Relaxed structures: In0.5625Al0.1875Ga0.25Sb/InSb on InSb(001)

Each layer is strained to the substrate's lattice, and an alloy is one quasirandom cell.

Bulk In0.5625Al0.1875Ga0.25Sb, strained in its (001) plane (3 Al, 4 Ga, 9 In and 16 Sb atoms), relaxed in r2SCAN+rVV10:
32
Lattice="9.2306 0 0 0 9.2306 0 0 0 12.339" pbc="T T T"
In 9.178 0.012 0.749
Ga 4.671 4.603 0.741
In 9.187 4.601 0.742
In 4.664 0.014 0.752
Sb 2.416 4.615 2.198
Sb 6.823 4.531 2.33
Sb 2.305 9.228 2.315
Sb 6.922 0.091 2.449
In 2.343 2.347 3.898
Al 6.889 2.35 3.915
In 2.348 6.881 3.893
In 6.89 6.887 3.903
Sb 9.14 2.419 5.403
Sb 4.709 2.319 5.507
Sb 9.226 6.821 5.469
Sb 4.627 6.916 5.574
Al 4.658 0.011 6.975
In 9.18 0.016 6.962
Ga 4.658 4.607 6.97
Ga 9.182 4.608 6.956
Sb 2.302 4.604 8.308
Sb 2.398 0.006 8.411
Sb 6.921 4.622 8.48
Sb 6.824 9.216 8.582
In 2.339 2.341 9.977
Al 6.893 2.333 9.979
In 2.337 6.885 9.982
Ga 6.891 6.884 9.988
Sb 9.144 2.307 11.441
Sb 4.703 2.41 11.545
Sb 9.127 6.921 11.465
Sb 4.718 6.823 11.567

A superlattice of the two layers (4 Al, 5 Ga, 39 In and 48 Sb atoms), relaxed in r2SCAN:
96
Lattice="9.2306 0 0 0 9.2306 0 0 0 38.0895" pbc="T T T"
Ga 4.628 4.596 0.721
In 4.629 0.02 0.762
In 9.212 0.021 0.767
In 9.214 4.595 0.754
Sb 2.417 4.609 2.232
Sb 6.81 4.527 2.286
Sb 2.306 0.002 2.361
Sb 6.919 0.096 2.415
In 2.346 2.349 3.924
Al 6.884 2.353 3.886
In 2.351 6.878 3.91
In 6.886 6.886 3.864
Sb 9.126 2.421 5.388
Sb 4.722 2.319 5.498
Sb 9.212 6.821 5.45
Sb 4.641 6.918 5.561
In 9.172 0.017 6.942
Ga 4.663 4.609 6.95
Ga 9.174 4.61 6.934
Al 4.663 0.012 6.958
Sb 2.302 4.605 8.275
Sb 2.398 0.006 8.383
Sb 6.92 4.621 8.456
Sb 6.821 9.217 8.564
In 2.342 2.345 9.945
Al 6.892 2.337 9.947
In 2.338 6.882 9.95
Ga 6.889 6.879 9.955
Sb 9.142 2.311 11.399
Sb 9.125 6.918 11.422
Sb 4.707 2.42 11.512
Sb 4.721 6.815 11.532
In 4.671 0.014 13.032
In 9.169 0.012 13.03
In 9.18 4.602 13.037
Ga 4.677 4.604 13.061
Sb 2.402 4.617 14.492
Sb 2.305 9.227 14.565
Sb 6.92 0.086 14.732
Sb 6.838 4.533 14.655
In 2.326 2.328 16.154
Al 6.904 2.328 16.212
In 2.33 6.9 16.159
In 6.906 6.903 16.219
Sb 4.689 2.31 17.736
Sb 9.157 2.334 17.694
Sb 0.018 6.902 17.781
Sb 4.601 6.922 17.827
In 9.223 0.025 19.345
In 4.624 0.026 19.402
In 4.624 4.591 19.405
In 9.223 4.593 19.394
Sb 2.294 0.023 20.992
Sb 6.938 0.004 21.012
Sb 2.305 4.593 21.011
Sb 6.927 4.612 21.031
In 6.929 2.303 22.649
In 2.304 6.928 22.607
In 6.929 6.928 22.641
In 2.304 2.303 22.653
Sb 4.608 6.926 24.25
Sb 0 2.306 24.277
Sb 4.618 2.305 24.268
Sb 0.01 6.923 24.258
In 0.003 4.62 25.891
In 4.615 4.619 25.886
In 0.003 9.225 25.892
In 4.615 9.226 25.888
Sb 2.308 4.615 27.518
Sb 6.925 4.616 27.516
Sb 2.309 9.229 27.515
Sb 6.924 9.228 27.513
In 2.306 2.304 29.142
In 6.927 2.304 29.143
In 2.306 6.925 29.14
In 6.927 6.925 29.141
Sb 0.003 2.297 30.777
Sb 4.614 2.305 30.763
Sb 0.002 6.933 30.771
Sb 4.616 6.925 30.756
In 0.004 4.619 32.382
In 4.613 4.619 32.378
In 0.004 9.226 32.425
In 4.613 9.226 32.387
Sb 2.31 4.629 34.006
Sb 6.922 4.619 33.994
Sb 2.329 9.217 34.043
Sb 6.904 9.226 34.031
In 2.33 2.323 35.625
In 6.902 2.323 35.628
In 6.903 6.906 35.642
In 2.33 6.906 35.68
Sb 0.002 2.305 37.209
Sb 4.614 2.395 37.286
Sb 4.635 6.836 37.332
Sb 9.215 6.926 37.256
